Relaxed point defects in ScSAs (Pnma)

Each is one defect in a periodic cell, named by the atoms that it adds and removes. Nearby atoms may have rearranged, and its site needn't be the most stable one. Unless it was free, the lattice is the bulk crystal's, which may come from another functional.

Sc in place of one S atom (As16S15Sc17, charge +3), loosely relaxed in r2SCAN:
48
Lattice="6.6167 -7.0127 0 6.6167 7.0127 0 0 0 10.2144" pbc="T T T"
As 7.423 -6.144 0.287
As 7.397 -2.634 0.368
As 7.427 0.877 0.357
As 7.392 4.39 0.37
S 3.151 -0.939 1.74
S 3.151 2.682 1.745
S 9.723 -0.87 1.875
Sc 5.112 0.885 1.929
Sc 11.608 0.881 1.889
S 9.721 2.616 1.862
Sc 5.035 -2.625 1.983
Sc 5.039 4.382 1.979
Sc 1.966 0.865 2.879
Sc 8.359 -2.612 3.167
Sc 8.315 0.873 3.195
Sc 8.369 4.348 3.173
S 6.441 -4.428 3.332
S 6.408 -0.886 3.332
S 6.404 2.652 3.339
S 6.469 6.215 3.344
As 10.644 -2.664 4.846
As 4.025 -2.596 4.849
As 4.179 0.87 4.767
As 10.676 0.863 4.883
Sc 6.754 -6.099 5.231
As 9.104 -0.907 5.53
As 2.503 -0.751 5.504
As 2.513 2.495 5.488
As 9.116 2.634 5.527
S 6.82 -2.751 6.917
S 6.821 4.478 6.923
S 6.849 0.867 6.955
Sc 4.917 -0.864 7.08
Sc 4.913 2.612 7.07
Sc 4.771 -4.304 7.272
Sc 11.39 -0.942 7.259
Sc 8.235 -4.392 8.339
Sc 1.607 -0.893 8.328
Sc 8.167 -0.897 8.317
Sc 8.159 2.632 8.321
S 3.524 0.878 8.406
S 10.113 -2.681 8.484
S 3.498 -2.58 8.498
S 10.102 0.878 8.513
As 5.831 -4.395 9.917
As 5.833 -0.867 9.905
As 5.83 2.631 9.91
As 5.814 6.151 9.923

Sc in place of one S atom (As16S15Sc17, charge +5), loosely relaxed in r2SCAN:
48
Lattice="6.6167 -7.0127 0 6.6167 7.0127 0 0 0 10.2144" pbc="T T T"
As 0.831 0.87 0.277
As 7.386 -2.626 0.355
As 7.439 0.869 0.351
As 7.388 4.38 0.376
S 3.146 -0.937 1.713
S 3.148 2.694 1.702
Sc 11.606 0.89 1.834
Sc 5.024 -2.6 1.944
S 9.732 -0.859 1.887
Sc 5.118 0.888 1.914
S 9.723 2.613 1.878
Sc 5.027 4.375 1.962
Sc 2.008 0.875 2.855
Sc 8.356 -2.602 3.139
Sc 8.282 0.873 3.17
Sc 8.366 4.35 3.158
S 6.441 -4.42 3.257
S 6.401 -0.897 3.322
S 6.393 2.661 3.336
S 6.464 6.228 3.285
As 4.187 0.867 4.765
As 10.589 -2.684 4.864
As 3.96 -2.571 4.874
Sc 6.687 -6.075 5.048
As 10.674 0.876 4.988
As 2.469 -0.705 5.518
As 2.482 2.446 5.496
As 9.075 -0.906 5.555
As 9.072 2.636 5.56
S 6.832 -2.84 6.904
S 6.833 4.52 6.935
S 6.857 0.858 6.957
Sc 4.938 -0.858 7.067
Sc 4.942 2.598 7.069
Sc 4.695 -4.224 7.291
Sc 11.324 -1.037 7.266
Sc 8.179 -0.887 8.334
Sc 8.171 2.608 8.338
Sc 1.702 -0.974 8.446
S 3.524 0.871 8.417
Sc 8.339 -4.309 8.469
S 10.137 0.868 8.523
S 10.167 -2.683 8.566
S 3.533 -2.584 8.588
As 5.842 -4.408 9.885
As 5.836 -0.861 9.882
As 5.844 2.618 9.902
As 5.838 6.163 9.89

Sc in place of one S atom (As16S15Sc17, charge -1), loosely relaxed in r2SCAN:
48
Lattice="6.6167 -7.0127 0 6.6167 7.0127 0 0 0 10.2144" pbc="T T T"
As 7.426 -2.628 0.315
As 0.814 0.832 0.273
As 7.414 0.851 0.327
As 7.397 4.36 0.333
S 3.158 -0.973 1.767
S 9.759 -0.861 1.834
S 3.191 2.621 1.786
Sc 11.68 0.869 1.883
S 9.746 2.604 1.896
Sc 5.058 -2.658 2.034
Sc 5.106 0.836 1.975
Sc 5.088 4.366 1.98
Sc 1.879 0.78 3.013
S 6.596 -4.425 3.118
Sc 8.457 -2.636 3.121
Sc 8.387 0.859 3.211
S 6.489 -0.934 3.298
S 6.43 2.612 3.327
Sc 8.391 4.397 3.267
S 6.429 6.173 3.253
As 10.746 -2.578 4.8
As 4.136 0.667 4.768
As 4.207 -2.716 4.881
As 10.764 0.981 4.925
As 2.109 -0.595 5.393
As 2.685 2.539 5.439
Sc 6.793 -5.304 5.464
As 9.136 -0.868 5.473
As 9.089 2.671 5.51
S 6.8 -2.891 6.861
S 6.79 0.819 6.925
S 6.783 4.408 6.917
Sc 4.803 -0.874 7.003
Sc 4.922 2.609 7.096
Sc 11.428 -0.93 7.151
Sc 4.67 -4.295 7.253
Sc 8.16 -0.937 8.24
Sc 1.53 -0.83 8.177
Sc 8.125 2.601 8.255
Sc 8.251 -4.409 8.355
S 10.116 -2.661 8.42
S 3.488 0.863 8.353
S 3.416 -2.543 8.461
S 10.061 0.844 8.476
As 5.836 -4.405 9.901
As 5.823 -0.895 9.869
As 5.815 2.597 9.904
As 5.826 6.126 9.868

Sc in place of one S atom (As16S15Sc17, charge +2, atomic moments summing to 0.7 μB), loosely relaxed in r2SCAN:
48
Lattice="6.6167 -7.0127 0 6.6167 7.0127 0 0 0 10.2144" pbc="T T T"
As 7.413 -2.642 0.336
As 0.828 0.86 0.309
As 7.421 0.868 0.351
As 7.385 4.382 0.387
S 3.137 -0.934 1.764
S 3.154 2.659 1.785
S 9.731 -0.857 1.86
Sc 5.089 0.885 1.938
Sc 11.631 0.883 1.905
S 9.723 2.62 1.878
Sc 5.023 -2.61 1.955
Sc 5.045 4.395 2.01
Sc 1.905 0.82 3.006
Sc 8.384 -2.609 3.135
S 6.457 -4.361 3.231
Sc 8.324 0.874 3.197
Sc 8.357 4.376 3.209
S 6.418 -0.895 3.311
S 6.406 2.648 3.34
S 6.435 6.255 3.413
As 10.693 -2.641 4.826
As 4.196 0.83 4.76
As 4.026 -2.621 4.865
As 10.675 0.904 4.903
Sc 6.734 -5.729 5.305
As 9.124 -0.906 5.494
As 2.473 -0.763 5.48
As 2.583 2.516 5.467
As 9.073 2.638 5.541
S 6.798 -2.838 6.871
S 6.851 0.838 6.95
S 6.828 4.427 6.948
Sc 4.896 -0.889 7.059
Sc 4.922 2.595 7.073
Sc 11.43 -0.962 7.221
Sc 4.726 -4.339 7.278
Sc 8.24 -4.42 8.342
Sc 1.595 -0.884 8.29
Sc 8.175 -0.934 8.28
Sc 8.154 2.609 8.342
S 3.528 0.859 8.392
S 10.122 -2.688 8.453
S 3.477 -2.582 8.503
S 10.091 0.834 8.51
As 5.842 -4.413 9.91
As 5.839 -0.883 9.884
As 5.818 2.622 9.921
As 5.83 6.151 9.92

Sc in place of one S atom (As16S15Sc17, charge +4, atomic moments summing to 0.5 μB), loosely relaxed in r2SCAN:
48
Lattice="6.6167 -7.0127 0 6.6167 7.0127 0 0 0 10.2144" pbc="T T T"
As 7.429 -6.145 0.278
As 7.399 -2.631 0.361
As 7.435 0.872 0.356
As 7.394 4.387 0.371
S 3.153 -0.936 1.727
S 3.15 2.689 1.722
S 9.727 -0.864 1.88
Sc 5.12 0.887 1.921
Sc 11.607 0.884 1.868
S 9.724 2.614 1.867
Sc 5.033 -2.615 1.963
Sc 5.036 4.379 1.969
Sc 1.992 0.874 2.868
Sc 8.36 -2.603 3.151
Sc 8.3 0.875 3.188
Sc 8.371 4.346 3.158
S 6.443 -4.427 3.307
S 6.406 -0.89 3.326
S 6.4 2.66 3.336
S 6.469 6.224 3.323
As 4.192 0.872 4.762
As 10.613 -2.671 4.855
As 3.991 -2.585 4.86
As 10.668 0.872 4.929
Sc 6.71 -6.091 5.164
As 9.084 -0.905 5.542
As 2.499 -0.728 5.511
As 2.505 2.47 5.492
As 9.087 2.639 5.542
S 6.825 -2.787 6.909
S 6.824 4.493 6.927
S 6.854 0.861 6.958
Sc 4.926 -0.86 7.075
Sc 4.925 2.602 7.073
Sc 4.735 -4.272 7.283
Sc 11.351 -0.991 7.264
Sc 8.172 -0.894 8.325
Sc 8.165 2.621 8.328
Sc 8.276 -4.358 8.388
Sc 1.645 -0.924 8.37
S 3.524 0.873 8.415
S 10.134 -2.688 8.521
S 3.511 -2.581 8.535
S 10.122 0.872 8.522
As 5.834 -4.394 9.907
As 5.837 -0.867 9.895
As 5.84 2.624 9.906
As 5.821 6.15 9.911

As in place of one S atom (As17S15Sc16, charge +3), relaxed in r2SCAN:
48
Lattice="6.6167 -7.0127 0 6.6167 7.0127 0 0 0 10.2144" pbc="T T T"
As 7.407 0.893 0.318
As 7.387 4.398 0.315
As 7.402 -2.608 0.361
As 0.827 0.862 0.382
S 3.03 -0.89 1.838
S 9.63 -0.902 1.788
S 3.005 2.613 1.811
S 9.653 2.616 1.79
Sc 4.958 -2.634 1.907
Sc 11.59 0.85 1.866
Sc 4.962 0.86 1.93
Sc 4.964 4.334 1.86
Sc 8.265 0.851 3.134
Sc 8.261 -2.637 3.171
Sc 1.635 0.858 3.19
Sc 8.269 4.353 3.165
S 6.256 -4.389 3.277
S 6.311 -0.885 3.302
S 6.313 2.639 3.259
S 6.263 6.104 3.273
As 4.038 -2.627 4.836
As 4.084 0.903 4.823
As 10.703 0.86 4.807
As 10.653 -2.639 4.853
As 9.008 -4.464 5.444
As 9.077 -0.88 5.406
As 9.089 2.616 5.4
As 2.423 -0.785 5.451
As 7.133 -6.124 6.816
S 6.963 -2.636 6.919
S 6.936 0.884 6.887
S 6.966 4.4 6.878
Sc 4.926 -4.342 7.001
Sc 11.53 -0.934 7.034
Sc 4.983 -0.849 7.033
Sc 4.972 2.624 7.05
Sc 8.259 -0.835 8.31
Sc 8.27 2.636 8.293
Sc 8.33 -4.309 8.411
S 3.635 -2.636 8.424
S 10.237 -2.607 8.44
Sc 1.738 -0.899 8.382
S 10.232 0.899 8.368
S 3.659 0.884 8.453
As 5.892 -4.414 9.837
As 5.854 6.171 9.826
As 5.838 -0.872 9.851
As 5.818 2.631 9.859

S in place of one Sc atom (As16S17Sc15, charge +1), loosely relaxed in r2SCAN:
48
Lattice="6.6167 -7.0127 0 6.6167 7.0127 0 0 0 10.2144" pbc="T T T"
As 7.332 -2.564 0.383
As 0.799 0.841 0.411
As 7.298 0.785 0.377
As 7.426 4.443 0.373
S 3.803 -0.902 0.934
S 9.658 2.593 1.789
S 3.082 2.676 1.76
S 9.702 -0.883 1.879
Sc 4.936 4.352 1.867
Sc 11.636 0.906 2.031
Sc 5.114 -2.75 2.105
Sc 4.988 0.992 2.097
Sc 8.259 4.192 3.141
Sc 8.325 -2.763 3.211
S 1.557 -0.261 3.208
Sc 8.321 0.794 3.203
S 6.306 -4.403 3.442
S 6.4 -0.886 3.362
S 6.372 2.632 3.371
S 6.22 6.045 3.521
As 4.023 -2.53 4.728
As 10.747 -2.579 4.818
As 4.126 0.928 4.769
As 10.705 0.918 4.812
As 2.44 -0.722 5.307
As 2.545 2.665 5.41
As 9.12 2.671 5.43
As 9.136 -0.864 5.466
S 6.864 0.904 6.943
S 6.814 -6.103 6.962
Sc 4.904 -4.352 7.045
S 6.832 -2.596 6.953
Sc 4.983 -0.807 6.98
Sc 4.888 2.697 7.034
S 6.832 4.43 6.951
Sc 11.529 -0.83 7.071
S 3.49 -2.562 8.24
Sc 8.324 -0.854 8.212
Sc 8.201 2.68 8.249
Sc 8.214 -4.385 8.251
S 3.518 0.888 8.257
S 10.139 -2.609 8.447
Sc 1.54 -0.848 8.363
S 10.137 0.937 8.443
As 5.686 -0.893 9.809
As 5.868 -4.401 9.922
As 12.397 -0.853 9.916
As 5.877 2.657 9.902

S in place of one Sc atom (As16S17Sc15, charge -1), loosely relaxed in r2SCAN:
48
Lattice="6.6167 -7.0127 0 6.6167 7.0127 0 0 0 10.2144" pbc="T T T"
As 7.471 -2.661 0.334
As 0.793 0.797 0.306
As 7.44 0.883 0.37
As 7.396 4.411 0.392
S 3.429 -0.74 1.253
S 9.637 -0.84 1.844
S 3.12 2.708 1.755
S 9.643 2.694 1.894
Sc 5.095 -2.654 1.985
Sc 5.056 1 2.008
Sc 4.931 4.407 1.971
Sc 11.571 0.923 2.103
S 1.834 -0.256 2.535
Sc 8.334 -2.755 3.185
Sc 8.307 0.877 3.23
S 6.342 -4.366 3.293
S 6.402 -0.872 3.305
Sc 8.151 4.405 3.332
S 6.366 2.649 3.397
S 6.044 6.067 3.549
As 4.083 -2.574 4.801
As 10.687 -2.634 4.789
As 4.036 0.899 4.771
As 10.704 0.924 4.822
As 9.069 -4.398 5.431
As 2.465 -0.856 5.431
As 9.133 -0.865 5.449
As 9.12 2.675 5.495
S 6.825 -2.622 6.929
S 6.848 0.891 6.925
S 6.838 -6.135 6.974
Sc 11.537 -0.864 7.013
Sc 4.895 -0.842 6.999
Sc 4.887 2.63 6.985
S 6.846 4.388 6.968
Sc 4.91 -4.363 7.057
Sc 8.261 -4.362 8.2
Sc 8.231 -0.873 8.244
Sc 1.634 -0.907 8.303
Sc 8.224 2.611 8.302
S 3.548 -2.626 8.422
S 10.178 -2.604 8.372
S 3.534 0.9 8.352
S 10.169 0.886 8.405
As 5.907 -0.891 9.86
As 5.855 2.633 9.908
As 5.85 -4.397 9.952
As 12.389 -0.887 9.956

S in place of one Sc atom (As16S17Sc15, charge -3), loosely relaxed in r2SCAN:
48
Lattice="6.6167 -7.0127 0 6.6167 7.0127 0 0 0 10.2144" pbc="T T T"
As 0.854 0.759 0.234
As 7.484 0.826 0.312
As 7.492 4.355 0.255
As 7.429 -2.703 0.361
S 3.291 2.694 1.612
S 3.154 -0.938 1.802
S 9.741 -0.905 1.799
Sc 5.087 4.389 1.805
S 9.764 2.61 1.858
Sc 5.005 -2.558 2.009
Sc 5.002 0.882 1.992
Sc 11.833 0.941 2.157
S 7.413 -5.233 2.979
Sc 8.425 -2.865 3.12
Sc 8.381 0.836 3.118
S 6.462 2.612 3.233
Sc 8.336 4.469 3.155
S 6.453 -0.86 3.271
S 6.259 5.947 3.331
S 5.983 -4.073 3.944
As 10.683 0.817 4.808
As 4.037 0.884 4.795
As 4.141 4.347 4.769
As 4.016 -2.555 4.866
As 9.11 -0.973 5.435
As 2.41 -0.817 5.408
As 9.121 2.603 5.444
As 2.537 2.652 5.51
S 6.849 -6.156 6.889
S 6.873 0.819 6.904
S 6.871 4.325 6.859
Sc 4.943 -4.382 6.991
S 6.836 -2.638 7.003
Sc 4.885 -0.871 7.03
Sc 11.548 -0.9 6.985
Sc 4.918 2.593 7.017
Sc 1.603 -0.906 8.193
Sc 8.25 2.586 8.231
Sc 8.24 -4.436 8.28
Sc 8.25 -0.914 8.286
S 3.563 -2.662 8.377
S 10.19 -2.64 8.402
S 3.558 0.851 8.408
S 10.191 0.851 8.358
As 5.927 2.583 9.819
As 5.86 6.07 9.778
As 5.855 -4.465 9.906
As 5.867 -0.913 9.913

S in place of one Sc atom (As16S17Sc15, charge -2, atomic moments summing to 0.7 μB), relaxed in r2SCAN:
48
Lattice="6.6167 -7.0127 0 6.6167 7.0127 0 0 0 10.2144" pbc="T T T"
As 7.462 -2.681 0.313
As 7.327 -6.139 0.351
As 7.454 0.902 0.366
As 7.39 4.421 0.405
S 3.492 -0.769 1.166
S 9.65 -0.846 1.846
S 3.143 2.707 1.775
S 9.652 2.701 1.914
Sc 5.106 -2.656 1.955
Sc 5.055 0.991 2.009
Sc 4.957 4.416 1.974
Sc 11.632 0.914 2.066
S 1.957 -0.355 2.5
Sc 8.341 -2.762 3.18
Sc 8.327 0.866 3.218
S 6.337 -4.346 3.306
S 6.408 -0.869 3.287
S 6.372 2.633 3.398
Sc 8.16 4.393 3.408
S 6.083 6.068 3.531
As 10.69 -2.652 4.799
As 4.073 -2.566 4.814
As 3.998 0.879 4.802
As 10.723 0.911 4.81
As 9.052 -4.394 5.442
As 9.142 -0.873 5.44
As 2.455 -0.872 5.537
As 9.137 2.654 5.497
S 6.82 -2.614 6.914
S 6.839 0.896 6.914
S 6.822 -6.138 6.971
Sc 11.535 -0.866 7.026
Sc 4.861 -0.833 7.027
Sc 4.87 2.635 6.986
S 6.836 4.389 6.964
Sc 4.903 -4.355 7.054
Sc 8.22 -4.374 8.227
Sc 8.227 -0.876 8.221
Sc 8.21 2.623 8.294
S 3.522 -2.628 8.41
S 10.156 -2.605 8.372
Sc 1.611 -0.878 8.35
S 3.524 0.926 8.381
S 10.156 0.888 8.399
As 5.945 -0.879 9.841
As 5.774 -4.347 9.883
As 12.386 -0.882 9.913
As 5.857 2.64 9.903

S in place of one As atom (As15S17Sc16, charge -1), relaxed in r2SCAN:
48
Lattice="6.6167 -7.0127 0 6.6167 7.0127 0 0 0 10.2144" pbc="T T T"
S 1.14 0.511 0.101
As 7.404 -2.729 0.338
As 7.414 0.893 0.327
As 7.323 4.393 0.288
S 9.741 -0.906 1.785
S 3.132 2.595 1.809
S 9.709 2.602 1.832
Sc 5.074 -2.665 1.916
S 3.221 -0.935 1.899
Sc 11.665 0.897 1.865
Sc 5.091 0.854 1.96
Sc 5.067 4.374 1.957
Sc 8.37 -2.668 3.133
Sc 1.817 0.827 3.117
S 6.466 -4.457 3.226
Sc 8.374 0.848 3.168
Sc 8.382 4.358 3.155
S 6.462 6.159 3.214
S 6.453 -0.901 3.301
S 6.428 2.629 3.305
As 4.144 -2.646 4.81
As 10.714 -2.614 4.782
As 4.113 0.89 4.783
As 10.723 0.865 4.784
As 2.537 -0.883 5.42
As 9.119 -0.88 5.446
As 9.152 2.629 5.445
As 2.515 2.636 5.454
S 6.815 -6.096 6.909
S 6.818 0.878 6.917
S 6.792 4.406 6.884
S 6.845 -2.639 6.992
Sc 4.889 -0.859 7.079
Sc 11.491 -0.821 7.06
Sc 4.87 2.673 7.064
Sc 4.893 -4.322 7.176
Sc 1.567 -0.868 8.231
Sc 8.157 2.665 8.238
Sc 8.197 -0.87 8.299
Sc 8.136 -4.462 8.437
S 3.414 -2.559 8.363
S 3.547 0.911 8.39
S 10.087 0.923 8.398
S 10.176 -2.581 8.461
As 5.623 -4.29 9.928
As 5.878 -0.913 9.91
As 12.471 -0.676 9.877
As 5.782 2.625 9.87

As in place of one S atom (As33S31Sc32, charge -1), relaxed in r2SCAN:
96
Lattice="-13.2334 0 0 0 14.0254 0 -6.6167 7.0127 -10.2144" pbc="T T T"
As -19.054 7.891 -9.867
As -12.46 7.891 -9.885
As -19.043 11.39 -9.887
As -12.459 11.391 -9.892
As -19.044 14.903 -9.902
As -12.434 14.904 -9.912
As -19.045 18.417 -9.887
As -12.458 18.418 -9.889
S -10.173 6.138 -8.419
S -10.173 9.646 -8.42
S -16.78 13.149 -8.394
S -10.159 13.15 -8.422
S -16.78 16.66 -8.395
S -10.159 16.658 -8.421
S -16.801 6.153 -8.348
Sc -14.86 7.89 -8.255
Sc -8.226 7.889 -8.297
S -16.8 9.631 -8.348
Sc -14.846 11.394 -8.271
Sc -8.22 11.396 -8.308
Sc -14.824 14.901 -8.309
Sc -8.213 14.901 -8.306
Sc -14.845 18.408 -8.269
Sc -8.219 18.405 -8.312
Sc -11.538 7.895 -7.063
Sc -11.53 11.403 -7.064
Sc -11.524 14.906 -7.072
Sc -11.529 18.41 -7.065
Sc -4.914 11.393 -7.021
Sc -4.907 14.907 -7.049
Sc -4.913 18.42 -7.02
S -13.478 6.132 -6.913
S -6.883 6.117 -6.922
Sc -4.967 7.894 -6.943
S -13.478 9.643 -6.911
S -6.881 9.657 -6.925
S -13.45 13.159 -6.94
S -6.856 13.15 -6.929
S -13.45 16.643 -6.945
S -6.856 16.651 -6.93
As -9.139 4.375 -5.457
As -9.159 7.886 -5.467
As -9.137 11.399 -5.459
As -9.134 14.901 -5.452
As -15.728 4.369 -5.433
As -15.818 7.889 -5.388
As -15.727 11.406 -5.434
As -15.754 14.901 -5.45
As -10.737 6.129 -4.801
As -10.736 9.653 -4.802
As -4.098 13.149 -4.781
As -10.726 13.154 -4.791
As -10.728 16.654 -4.79
As -4.099 16.66 -4.782
As -4.169 6.134 -4.737
As -4.169 9.655 -4.736
As -6.245 7.893 -3.546
S -6.392 4.349 -3.289
S -13.009 4.384 -3.305
S -13.007 7.891 -3.318
S -13.008 11.398 -3.305
S -6.392 11.434 -3.29
S -13.008 14.904 -3.307
S -6.392 14.904 -3.287
Sc -14.952 2.625 -3.187
Sc -8.335 2.621 -3.169
Sc -14.962 6.133 -3.169
Sc -8.32 6.116 -3.211
Sc -14.962 9.635 -3.17
Sc -8.319 9.652 -3.21
Sc -14.951 13.141 -3.188
Sc -8.334 13.149 -3.169
Sc -11.634 6.138 -1.951
Sc -11.633 9.641 -1.952
Sc -11.645 2.631 -1.934
Sc -5.021 2.627 -1.925
Sc -4.997 6.131 -1.93
S -9.686 7.887 -1.864
Sc -4.995 9.649 -1.927
Sc -11.645 13.15 -1.934
Sc -5.022 13.152 -1.924
S -9.703 4.374 -1.83
S -3.06 4.366 -1.81
S -3.031 7.888 -1.782
S -9.702 11.399 -1.829
S -3.059 11.408 -1.81
S -9.704 14.9 -1.818
S -3.074 14.899 -1.819
As -7.421 6.14 -0.358
As -7.419 9.634 -0.359
As -7.445 2.623 -0.323
As -0.794 2.624 -0.337
As -0.785 6.128 -0.339
As -0.786 9.643 -0.339
As -7.446 13.149 -0.322
As -0.795 13.149 -0.337

One Sc vacancy (As32S32Sc31, charge -3), relaxed in r2SCAN:
95
Lattice="-13.2334 0 0 0 14.0254 0 -6.6167 7.0127 -10.2144" pbc="T T T"
As -12.449 7.892 -9.858
As -19.054 11.394 -9.876
As -12.432 11.406 -9.877
As -19.046 14.903 -9.881
As -12.444 14.905 -9.877
As -19.052 18.414 -9.874
As -12.434 18.404 -9.877
As -19.058 7.893 -9.8
S -16.737 6.081 -8.402
S -10.164 6.143 -8.387
S -10.164 9.64 -8.387
S -16.737 9.703 -8.406
S -16.781 13.157 -8.354
S -10.167 13.164 -8.379
S -10.168 16.646 -8.378
S -16.781 16.652 -8.353
Sc -14.849 11.384 -8.283
Sc -8.218 11.389 -8.265
Sc -14.841 14.902 -8.263
Sc -8.202 14.9 -8.27
Sc -14.85 18.42 -8.279
Sc -8.219 18.414 -8.267
Sc -14.95 7.891 -8.185
Sc -8.104 7.889 -8.171
Sc -11.527 7.895 -7.048
Sc -4.911 11.285 -7.029
Sc -11.521 11.397 -7.04
Sc -11.527 14.908 -7.016
Sc -4.909 14.907 -7.021
Sc -11.521 18.421 -7.039
Sc -4.911 18.527 -7.028
S -6.948 6.046 -6.87
S -13.462 6.127 -6.894
S -13.463 9.65 -6.894
S -6.951 9.732 -6.868
S -13.457 13.157 -6.906
S -6.845 13.156 -6.916
S -13.456 16.645 -6.907
S -6.848 16.644 -6.917
As -15.748 4.38 -5.393
As -9.139 4.359 -5.429
As -15.826 7.887 -5.423
As -9.12 7.885 -5.418
As -15.745 11.398 -5.396
As -9.139 11.412 -5.428
As -15.76 14.902 -5.401
As -9.141 14.899 -5.407
As -10.714 6.13 -4.77
As -4.132 6.124 -4.783
As -10.715 9.646 -4.77
As -4.13 9.657 -4.788
As -4.111 13.145 -4.748
As -10.746 13.158 -4.744
As -10.745 16.645 -4.745
As -4.113 16.661 -4.746
S -13.012 4.38 -3.277
S -6.401 4.372 -3.274
S -13.002 7.891 -3.293
S -6.393 7.889 -3.286
S -13.012 11.402 -3.269
S -6.404 11.408 -3.276
S -13.034 14.902 -3.262
S -6.398 14.904 -3.263
Sc -8.328 6.129 -3.165
Sc -14.974 6.151 -3.19
Sc -14.977 9.62 -3.188
Sc -8.329 9.636 -3.165
Sc -14.957 2.63 -3.141
Sc -8.342 2.625 -3.147
Sc -14.96 13.139 -3.139
Sc -8.344 13.144 -3.145
Sc -11.659 2.619 -1.889
Sc -5.022 2.631 -1.897
Sc -11.653 6.133 -1.924
Sc -5.013 6.133 -1.938
Sc -11.653 9.648 -1.924
Sc -5.016 9.644 -1.94
Sc -5.026 13.148 -1.898
Sc -11.661 13.165 -1.89
S -9.701 4.385 -1.81
S -3.08 4.387 -1.79
S -9.696 7.885 -1.818
S -3.085 7.888 -1.802
S -9.7 11.389 -1.81
S -3.084 11.388 -1.791
S -9.701 14.901 -1.786
S -3.085 14.9 -1.784
As -7.411 2.632 -0.307
As -0.798 2.619 -0.317
As -7.422 6.136 -0.324
As -0.798 6.138 -0.323
As -7.423 9.642 -0.325
As -0.797 9.638 -0.32
As -7.412 13.147 -0.305
As -0.794 13.158 -0.315
